Relaxed structures: Fm-3m LiBr(100) on Ibam Na3AgO2(001)

4 cells of LiBr(100) on 1 of Na3AgO2(001), with [001] along [100]; the film is strained by −0.8% and −1.0% in the plane and +0.8% along its normal. The learned potential PET-MAD placed the film on the substrate, for up to three pairs of terminations. DFT then relaxed up to 6 Å on each side of the interface, with the rest of the substrate held and the rest of the film rigid, and the same atoms of each slab alone.

The interface (16 Ag, 28 Br, 28 Li, 48 Na and 32 O atoms), relaxed in r2SCAN+rVV10:
152
Lattice="5.3975 0 0 0 10.7751 0 0 0 56" pbc="T T F"
Na 2.694 5.378 7.098
Na 4.886 2.129 7.236
Na 0.509 8.637 7.235
Ag 2.698 10.773 8.226
O 3.953 3.946 8.316
Ag 5.396 5.383 8.265
O 1.44 6.82 8.313
O 1.22 1.415 8.399
O 4.177 9.36 8.4
Na 0.001 -0.001 9.736
Na 2.716 2.579 9.654
Na 2.684 8.188 9.65
Na 0.059 2.81 9.837
Na 2.7 5.384 9.843
Na 5.339 7.962 9.838
O 4.175 1.472 11.207
O 1.499 3.943 11.224
Ag 0 5.388 11.228
O 3.898 6.83 11.225
O 1.221 9.299 11.205
Ag 2.699 10.772 11.192
Na 0 0 12.666
Na 2.699 2.587 12.666
Na 0 2.801 12.666
Na 2.699 5.388 12.666
Na 0 7.974 12.666
Na 2.699 8.189 12.666
Ag 2.699 0 14.124
O 1.212 1.462 14.124
O 3.911 3.925 14.124
Ag 0 5.388 14.124
O 1.487 6.85 14.124
O 4.186 9.313 14.124
Na 0 0 15.582
Na 2.699 2.587 15.582
Na 0 2.801 15.582
Na 2.699 5.388 15.582
Na 0 7.974 15.582
Na 2.699 8.189 15.582
Ag 2.699 0 17.04
O 4.186 1.462 17.04
O 1.487 3.925 17.04
Ag 0 5.388 17.04
O 3.911 6.85 17.04
O 1.212 9.313 17.04
Na 0 0 18.498
Na 2.699 2.587 18.498
Na 0 2.801 18.498
Na 2.699 5.388 18.498
Na 0 7.974 18.498
Na 2.699 8.189 18.498
Ag 2.699 0 19.956
O 1.212 1.462 19.956
O 3.911 3.925 19.956
Ag 0 5.388 19.956
O 1.487 6.85 19.956
O 4.186 9.313 19.956
Na 0 0 21.414
Na 2.699 2.587 21.414
Na 0 2.801 21.414
Na 2.699 5.388 21.414
Na 0 7.974 21.414
Na 2.699 8.189 21.414
Ag 2.699 0 22.872
O 4.186 1.462 22.872
O 1.487 3.925 22.872
Ag 0 5.388 22.872
O 3.911 6.85 22.872
O 1.212 9.313 22.872
Na 0 0 24.33
Na 2.699 2.587 24.33
Na 0 2.801 24.33
Na 2.699 5.388 24.33
Na 0 7.974 24.33
Na 2.699 8.189 24.33
Ag 2.699 0.001 25.738
O 1.216 1.483 25.758
O 4.182 9.293 25.759
O 3.912 3.946 25.856
Ag 0 5.389 25.852
O 1.486 6.831 25.857
Na 0 0.002 27.104
Na 2.681 2.564 27.17
Na 2.716 8.215 27.172
Na 0.043 2.81 27.395
Na 5.355 7.969 27.398
Na 2.699 5.389 27.495
O 4.186 1.386 28.543
O 1.213 9.395 28.544
Ag 2.699 0.003 28.611
Ag 0.001 5.389 28.796
O 1.452 3.922 28.947
O 3.946 6.854 28.951
Na 0.001 0.005 29.874
Na 3.188 2.821 29.854
Na 2.217 7.968 29.859
Li 1.012 4.058 30.796
Li 4.378 6.693 30.803
Br 1.373 1.334 32.06
Br 4.109 4.039 32.114
Br 1.28 6.777 32.123
Br 4.018 9.491 32.074
Li 4.061 1.438 32.614
Li 1.329 9.366 32.616
Li 4.056 4.183 34.945
Li 1.339 6.638 34.942
Br 4.048 1.343 35.07
Li 1.349 1.466 35.115
Br 1.357 4.038 35.056
Br 4.038 6.782 35.057
Li 4.043 9.356 35.109
Br 1.344 9.483 35.071
Br 1.347 1.37 37.794
Li 4.046 1.37 37.794
Li 1.347 4.064 37.794
Br 4.046 4.064 37.794
Br 1.347 6.757 37.794
Li 4.046 6.757 37.794
Li 1.347 9.451 37.794
Br 4.046 9.451 37.794
Li 1.347 1.37 40.538
Br 4.046 1.37 40.538
Br 1.347 4.064 40.538
Li 4.046 4.064 40.538
Li 1.347 6.757 40.538
Br 4.046 6.757 40.538
Br 1.347 9.451 40.538
Li 4.046 9.451 40.538
Br 1.347 1.37 43.281
Li 4.046 1.37 43.281
Li 1.347 4.064 43.281
Br 4.046 4.064 43.281
Br 1.347 6.757 43.281
Li 4.046 6.757 43.281
Li 1.347 9.451 43.281
Br 4.046 9.451 43.281
Br 4.05 1.368 45.979
Br 1.351 4.062 45.979
Br 4.05 6.755 45.979
Br 1.351 9.449 45.979
Li 1.36 1.376 46.064
Li 4.059 4.069 46.064
Li 1.36 6.763 46.064
Li 4.059 9.457 46.064
Li 4.045 1.372 48.548
Li 1.346 4.066 48.548
Li 4.045 6.76 48.548
Li 1.346 9.454 48.548
Br 1.346 1.369 48.789
Br 4.045 4.062 48.789
Br 1.346 6.756 48.789
Br 4.045 9.45 48.789

The strained slab of Fm-3m LiBr(100) alone (28 Br and 28 Li atoms), relaxed in r2SCAN+rVV10:
56
Lattice="5.3975 0 0 0 10.7751 0 0 0 30.24" pbc="T T F"
Br 1.347 1.371 6.864
Br 4.044 4.063 6.865
Br 1.342 6.759 6.867
Br 4.046 9.452 6.869
Li 4.041 1.379 7.118
Li 1.34 4.066 7.118
Li 4.042 6.761 7.12
Li 1.34 9.456 7.118
Li 1.343 1.376 9.574
Li 4.048 4.066 9.576
Li 1.359 6.769 9.575
Li 4.048 9.456 9.58
Br 4.043 1.372 9.68
Br 1.345 4.067 9.679
Br 4.039 6.756 9.683
Br 1.344 9.453 9.681
Br 1.343 1.372 12.381
Li 4.041 1.372 12.381
Li 1.343 4.066 12.381
Br 4.041 4.066 12.381
Br 1.343 6.76 12.381
Li 4.041 6.76 12.381
Li 1.343 9.454 12.381
Br 4.041 9.454 12.381
Li 1.343 1.372 15.124
Br 4.041 1.372 15.124
Br 1.343 4.066 15.124
Li 4.041 4.066 15.124
Li 1.343 6.76 15.124
Br 4.041 6.76 15.124
Br 1.343 9.454 15.124
Li 4.041 9.454 15.124
Br 1.343 1.372 17.868
Li 4.041 1.372 17.868
Li 1.343 4.066 17.868
Br 4.041 4.066 17.868
Br 1.343 6.76 17.868
Li 4.041 6.76 17.868
Li 1.343 9.454 17.868
Br 4.041 9.454 17.868
Br 4.045 1.37 20.566
Br 1.346 4.064 20.566
Br 4.045 6.758 20.566
Br 1.346 9.451 20.566
Li 1.356 1.378 20.65
Li 4.054 4.072 20.65
Li 1.356 6.766 20.65
Li 4.054 9.459 20.65
Li 4.04 1.375 23.134
Li 1.342 4.069 23.134
Li 4.04 6.763 23.134
Li 1.342 9.456 23.134
Br 1.342 1.371 23.376
Br 4.041 4.065 23.376
Br 1.342 6.759 23.376
Br 4.041 9.452 23.376
